Relaxed surfaces of Bi6LaSbS12 (P21/m)

Miller indices refer to the conventional cell with roughly a = 16.0 Å, b = 4.0 Å, c = 15.7 Å, beta = 91.0°. A slab's termination, or an adsorbate's site, needn't be the most stable one. Unless it was free, the lattice is the bulk crystal's, which may come from another functional.

A (312) slab (48 Bi, 8 La, 96 S and 8 Sb atoms), relaxed in r2SCAN+rVV10 with the first 60 atoms held:
160
Lattice="17.6187 0 0 5.1404 19.3023 0 0 0 27.2738" pbc="T T F"
La 11.194 0.447 11.625
S 5.849 1.336 11.649
S 11.992 7.615 11.56
Sb 13.666 10.203 11.635
S 13.802 18.164 11.701
Bi 10.909 4.953 11.797
S 9.199 2.722 11.941
S 4.857 6.547 11.865
S 6.662 13.118 12.014
Bi 10.918 17.318 12.062
Bi 2.482 5.296 12.264
S 6.738 9.496 12.313
S 16.679 0.589 12.386
S 8.543 16.066 12.461
Bi 20.109 17.661 12.53
S 17.217 4.45 12.626
S 2.411 1.976 12.678
La 14.684 2.865 12.702
Sb 17.353 12.411 12.692
S 19.027 14.998 12.767
S 4.763 16.364 13.048
Bi 4.225 8.917 13.083
Bi 6.567 18.832 13.123
S 19.178 7.52 13.205
S 16.348 10.092 13.209
Bi 21.238 13.698 13.244
S 15.272 15.185 13.293
S 19.592 11.462 13.425
S 12.034 2.456 13.504
Bi 16.244 6.708 13.559
Bi 12.962 13.907 13.714
S 9.615 9.153 13.849
S 17.173 18.159 13.77
S 13.935 5.43 13.981
Bi 7.969 6.917 14.029
S 12.859 10.523 14.065
S 10.029 13.095 14.069
Bi 5.02 1.783 14.151
S 6.825 4.251 14.226
Bi 7.363 11.698 14.19
S 10.179 5.617 14.507
Sb 11.853 8.204 14.582
S 11.989 16.165 14.648
La 14.522 17.75 14.572
S 9.177 18.639 14.596
Bi 9.097 2.954 14.744
S 3.045 4.549 14.812
S 7.387 0.723 14.888
S 4.849 11.119 14.961
Bi 9.105 15.319 15.01
Bi 18.288 3.297 15.211
S 4.926 7.497 15.26
S 20.007 17.893 15.333
S 6.73 14.068 15.409
Bi 18.297 15.662 15.477
La 12.872 0.866 15.649
S 15.404 2.451 15.573
Sb 15.541 10.412 15.639
S 5.739 19.279 15.625
S 17.214 13 15.714
S 15.534 2.813 7.762
S 16.282 7.201 7.857
S 12.967 13.23 7.949
Bi 16.333 17.734 8.097
S 13.81 17.303 8.222
S 10.464 8.239 8.398
Bi 11.554 11.018 8.376
S 16.244 14.605 8.537
Bi 8.699 5.841 8.629
S 13.735 9.682 8.635
Bi 10.992 15.663 8.558
S 10.653 0.887 8.72
La 13.096 2.616 8.741
S 7.472 3.506 8.666
Sb 15.198 12.44 8.681
S 6.669 8.362 8.843
S 8.67 14.844 8.909
S 11.034 4.752 9.054
Bi 12.773 7.243 9.111
S 0.848 2.549 9.4
La 16.553 4.867 9.422
Bi 4.302 7.332 9.415
S 10.575 18.151 9.443
Bi 7.821 0.125 9.542
S 8.627 11.283 9.57
Bi 16.874 0.519 9.699
Bi 17.558 8.308 9.724
S 19.086 6.252 9.775
S 4.083 3.989 9.871
S 20.836 16.946 9.859
Bi 6.102 10.627 10.053
Bi 3.163 1.65 10.196
Sb 19.153 14.351 10.175
S 6.567 18.353 10.171
S 3.415 9.517 10.278
S 18.122 12.078 10.357
Bi 5.47 15.936 10.534
S 17.033 17.138 10.481
S 13.899 4.476 10.582
S 3.78 13.421 10.59
Bi 14.788 15.685 10.707
S 13.848 0.858 10.751
Bi 9.619 9.086 10.944
Bi 6.51 3.809 11.01
S 11.419 11.184 10.999
S 11.826 15.111 10.986
S 15.609 7.296 11.109
S 14.637 12.548 11.14
S 8.622 6.23 11.209
Bi 9.117 13.57 11.271
Bi 2.47 7.045 16.003
S 14.569 8.067 16.133
S 20.584 14.385 16.065
S 13.598 13.319 16.165
S 17.38 5.504 16.287
S 17.788 9.431 16.275
Bi 19.587 11.529 16.329
Bi 5.078 16.806 16.264
S 10.218 0.454 16.523
Bi 14.418 4.93 16.567
Bi 6.118 4.679 16.739
S 7.807 7.194 16.684
S 15.307 16.139 16.691
S 12.173 3.477 16.792
S 11.084 8.537 16.917
S 8.173 11.098 16.996
S 5.021 2.262 17.103
Sb 10.053 6.264 17.099
Bi 8.425 18.965 17.078
Bi 5.485 9.988 17.221
S 8.371 3.669 17.415
S 7.505 16.626 17.402
Bi 11.648 12.307 17.55
S 10.12 14.363 17.499
Bi 7.192 0.794 17.575
Bi 16.245 1.188 17.732
S 2.961 9.333 17.703
S 1.013 2.464 17.831
Bi 7.286 13.283 17.859
La 12.653 15.748 17.851
S 10.739 18.066 17.874
Bi 16.434 13.372 18.163
S 18.173 15.864 18.22
S 2.918 5.772 18.364
S 4.919 12.253 18.431
La 16.11 17.999 18.533
S 13.413 0.426 18.554
Sb 14.008 8.175 18.592
S 15.471 10.933 18.638
Bi 20.507 14.774 18.645
S 21.734 17.109 18.607
Bi 18.214 4.952 18.716
S 12.962 6.01 18.737
Bi 17.652 9.597 18.898
S 18.743 12.376 18.875
S 15.396 3.312 19.052
Bi 12.874 2.881 19.176
S 16.239 7.385 19.325
S 12.924 13.414 19.417
S 13.672 17.802 19.512

A (311) slab (48 Bi, 8 La, 96 S and 8 Sb atoms), relaxed in r2SCAN+rVV10 with the first 66 atoms held:
160
Lattice="16.2024 0 0 2.6334 19.8007 0 0 0 28.589" pbc="T T F"
S 4.346 1.974 11.996
S 1.195 0.172 12.237
S 10.701 9.996 12.209
Bi 5.333 9.08 12.401
Sb 13.136 9.328 12.488
S 10.659 13.951 12.538
La 14.56 19.137 12.455
Bi 6.402 19.212 12.492
S 1.288 4.062 12.56
S 11.808 6.547 12.588
Bi 9.404 7.561 12.573
S 4.933 16.533 12.622
Bi 2.462 17.536 12.577
S 8.653 4.765 12.843
Bi 11.124 3.762 12.888
S 2.927 7.346 12.927
Bi 4.182 13.736 12.892
S 17.98 14.75 12.876
S 12.298 17.235 12.904
Bi 7.184 2.086 12.973
La 15.229 2.16 13.01
Sb 16.653 11.97 12.977
Bi 8.252 12.218 13.064
S 9.757 1.325 13.227
S 2.885 11.302 13.256
S 9.24 19.324 13.469
S 16.052 9.528 13.554
Bi 9.655 16.014 13.731
Bi 16.433 6.152 13.757
S 5.036 4.555 14.103
S 14.389 14.435 14.068
S 12.839 1.392 14.249
S 6.012 11.299 14.24
S 6.588 7.711 14.349
S 15.964 17.617 14.34
S 14.414 4.575 14.521
S 7.565 14.455 14.486
Bi 12.37 12.858 14.832
Bi 2.946 2.996 14.858
S 12.751 9.482 15.035
S 5.994 19.487 15.12
S 9.716 7.708 15.333
S 2.843 17.684 15.362
Bi 4.348 6.792 15.525
Sb 12.15 7.04 15.612
La 13.574 16.849 15.579
Bi 5.417 16.924 15.616
S 0.302 1.774 15.685
S 10.823 4.259 15.713
Bi 8.419 5.273 15.697
S 9.673 11.663 15.662
S 3.948 14.245 15.746
Bi 17.679 15.248 15.701
Bi 10.138 1.474 16.012
S 7.668 2.477 15.967
Bi 3.196 11.448 16.016
S 16.995 12.462 16.001
S 11.313 14.947 16.029
S 1.942 5.058 16.051
Sb 15.667 9.682 16.101
Bi 8.832 19.598 16.097
La 16.877 19.673 16.134
Bi 7.267 9.93 16.188
S 1.899 9.014 16.38
S 11.405 18.838 16.352
S 8.254 17.036 16.593
S 7.02 9.17 7.812
S 16.502 19.228 7.778
S 14.717 3.442 7.858
S 8.745 12.25 8.336
Bi 14.709 17.748 8.62
Bi 5.115 7.733 8.651
S 5.304 4.294 9.136
La 13.052 1.789 9.194
S 2.027 2.431 9.171
Bi 6.571 11.318 9.225
S 11.755 12.28 9.191
S 14.755 13.987 9.258
Bi 4.624 1.888 9.419
S 11.751 16.201 9.439
S 2.317 6.359 9.474
S 12.789 8.781 9.531
Bi 10.47 10.035 9.522
Sb 14.118 11.679 9.548
S 5.879 18.775 9.547
Bi 0.849 0.073 9.602
La 16.205 4.543 9.799
S 9.597 6.981 9.781
S 2.754 16.975 9.806
S 13.378 19.623 9.806
S 3.924 9.622 9.875
Bi 12.053 6.241 9.971
Bi 5.167 16.218 10.021
Bi 9.502 14.326 10.103
S 10.728 3.593 10.183
Bi 8.189 4.408 10.171
S 3.896 13.572 10.221
Sb 17.675 14.212 10.283
S 7.566 1.786 10.432
S 17.138 11.745 10.561
Bi 10.958 18.173 10.806
Bi 1.576 8.347 10.912
S 6.053 6.856 10.999
S 15.501 16.777 10.973
S 14.356 0.162 11.2
S 13.828 3.694 11.212
S 7.065 13.59 11.188
S 7.595 10 11.278
S 8.642 16.751 11.309
S 15.454 6.893 11.399
Bi 13.495 15.09 11.422
Bi 3.943 5.207 11.483
S 13.785 11.741 12.05
S 15.018 7.269 16.539
Bi 8.657 13.803 17.106
Bi 15.308 3.919 17.167
S 13.349 12.116 17.19
S 3.958 2.258 17.28
S 5.006 9.009 17.311
S 5.535 5.42 17.401
S 14.975 15.316 17.377
S 14.447 18.848 17.389
S 13.302 2.233 17.616
S 6.547 12.154 17.59
Bi 11.024 10.663 17.677
Bi 1.643 0.837 17.783
S 11.665 7.264 18.028
S 5.034 17.224 18.157
Sb 11.128 4.798 18.306
S 8.705 5.437 18.368
Bi 4.412 14.602 18.418
S 18.075 15.417 18.406
Bi 3.098 4.684 18.486
Bi 7.434 2.792 18.568
Bi 16.75 12.769 18.618
S 8.676 9.387 18.714
S 9.847 2.034 18.783
S 3.003 12.029 18.808
La 12.598 14.466 18.79
S 18.058 19.188 18.783
S 6.722 0.234 19.042
Sb 14.685 7.331 19.041
Bi 11.751 18.937 18.987
Bi 2.13 8.974 19.067
S 16.014 10.228 19.058
S 10.284 12.651 19.115
S 0.849 2.809 19.15
Bi 7.976 17.121 19.17
S 14.048 5.022 19.331
S 17.048 6.729 19.398
Bi 6.029 7.692 19.364
S 10.574 16.579 19.418
La 15.751 17.22 19.395
S 7.297 14.716 19.453
Bi 7.485 11.277 19.938
Bi 14.093 1.261 19.969
S 3.856 6.76 20.253
S 14.086 15.568 20.731
S 5.581 9.84 20.777
S 14.935 19.582 20.811

A (313) slab (48 Bi, 8 La, 96 S and 8 Sb atoms), relaxed in r2SCAN+rVV10 with the first 80 atoms held:
160
Lattice="19.7547 0 0 7.0092 18.7049 0 0 0 25.028" pbc="T T F"
Bi 7.912 5.376 10.54
Bi 11.214 15.015 10.532
Bi 17.594 0.949 10.611
S 19.523 2.998 10.64
La 17.744 5.464 10.552
S 13.222 12.255 10.647
Sb 21.336 14.703 10.562
Bi 11.35 10.197 10.663
S 19.48 17.689 10.721
S 20.407 6.798 10.802
S 9.926 7.664 10.79
S 6.151 8.347 10.775
S 13.996 16.146 10.765
Bi 17.016 16.658 10.834
S 23.233 17.122 10.788
S 6.631 3.062 10.928
Bi 3.628 7.348 10.855
S 8.568 14.718 10.93
S 14.976 5.352 10.953
S 20.036 12.52 11.013
S 16.52 13.324 11.303
S 14.57 1.788 11.363
S 3.161 4.078 11.388
S 8.232 11.127 11.386
S 9.139 0.342 11.513
S 13.322 8.723 11.528
Bi 19.539 9.186 11.481
S 10.65 17.497 11.541
S 6.875 18.18 11.525
Bi 13.172 18.497 11.461
S 17.075 8.156 11.594
S 22.56 9.698 11.55
S 10.023 4.142 11.675
Bi 11.952 6.191 11.704
S 23.333 13.59 11.669
Bi 25.205 15.648 11.653
La 11.802 1.676 11.763
Bi 1.879 1.764 11.776
Bi 5.587 10.83 11.783
Sb 15.219 11.142 11.754
Bi 8.789 13.362 13.245
Bi 5.488 3.724 13.252
La 15.319 3.812 13.265
Sb 18.912 13.05 13.274
Bi 22.178 18.002 13.324
S 17.098 1.345 13.353
Bi 8.925 8.544 13.375
S 10.798 10.602 13.359
S 17.055 16.037 13.434
S 17.982 5.146 13.515
S 7.501 6.012 13.503
S 3.726 6.695 13.487
S 11.571 14.494 13.478
Bi 14.591 15.006 13.547
S 20.809 15.47 13.5
S 4.206 1.41 13.64
Bi 20.958 5.696 13.567
S 6.143 13.066 13.642
S 12.551 3.7 13.665
S 17.611 10.868 13.725
S 14.095 11.672 14.015
S 12.146 0.136 14.075
S 20.491 2.426 14.1
S 5.808 9.475 14.098
S 10.897 7.071 14.24
Bi 17.115 7.534 14.194
S 24.205 16.528 14.238
Bi 10.748 16.844 14.173
S 13.724 17.395 14.226
S 14.65 6.504 14.307
S 20.135 8.046 14.263
S 8.225 15.845 14.253
S 7.598 2.49 14.388
Bi 9.528 4.539 14.417
S 20.908 11.938 14.381
Bi 22.78 13.996 14.365
La 9.377 0.024 14.476
Bi 19.209 0.112 14.488
Bi 22.917 9.178 14.496
Sb 12.794 9.49 14.466
S 1.951 4.696 7.886
S 15.363 13.992 7.899
S 14.905 0.479 8.036
La 20.262 7.239 7.966
S 8.556 9.83 8.001
Bi 19.972 2.614 8.115
S 17.671 6.764 8.142
S 22.832 8.556 8.137
Bi 13.777 11.87 8.125
S 16.413 17.866 8.134
S 8.839 4.964 8.197
Bi 10.374 7.087 8.214
Bi 6.088 9.032 8.235
S 12.378 9.239 8.165
S 11.166 16.101 8.215
Bi 13.757 16.639 8.172
Bi 19.527 18.378 8.231
S 25.667 18.697 8.151
S 22.213 14.412 8.295
Sb 23.671 16.474 8.286
S 17.103 3.279 8.725
S 11.626 2.058 8.821
S 15.734 10.363 8.828
S 6.148 0.441 8.876
S 2.243 1.097 8.87
S 5.223 11.349 8.871
La 14.406 3.186 8.998
Bi 4.183 3.681 9.032
S 5.387 5.859 8.982
S 19.575 9.847 8.965
Bi 8.23 12.252 9.035
S 10.728 12.577 8.954
Sb 17.441 13.068 8.979
S 18.638 15.118 9.004
Bi 8.749 1.398 9.073
S 12.455 5.759 9.056
S 5.928 15.239 9.072
Bi 14.458 8.056 9.22
Bi 22.164 10.792 9.183
Bi 7.938 17.491 9.2
Bi 6.438 6.701 15.828
Bi 11.967 13.401 15.845
Bi 19.673 16.136 15.808
Bi 3.184 1.806 15.996
La 12.715 2.302 16.03
Bi 18.372 4.089 15.955
S 8.448 8.953 15.956
S 15.492 9.074 16.024
Sb 16.69 11.124 16.049
Bi 6.146 11.94 15.993
S 8.989 18.333 16.046
S 21.675 18.434 15.972
S 23.402 11.615 16.074
S 14.555 14.346 16.063
S 15.496 3.429 16.207
S 5.124 4.391 16.158
S 20.973 5.047 16.152
S 9.153 12.844 16.157
S 18.396 13.829 16.2
S 10.018 2.208 16.303
Sb 10.46 7.718 16.742
S 11.917 9.78 16.733
S 18.282 0.523 16.831
Bi 14.604 5.814 16.797
S 3.21 8.091 16.813
Bi 8.287 15.161 16.793
Bi 23.756 17.105 16.814
Bi 7.15 2.874 16.913
S 8.464 5.496 16.877
S 17.718 6.327 16.894
Bi 20.374 7.553 16.856
Bi 20.353 12.323 16.903
S 21.752 14.953 16.863
S 11.299 15.636 16.891
S 16.46 17.429 16.886
S 12.216 5.008 16.992
S 5.82 14.362 17.027
S 5.416 0.791 17.142
S 18.767 10.2 17.129
La 13.868 16.953 17.062
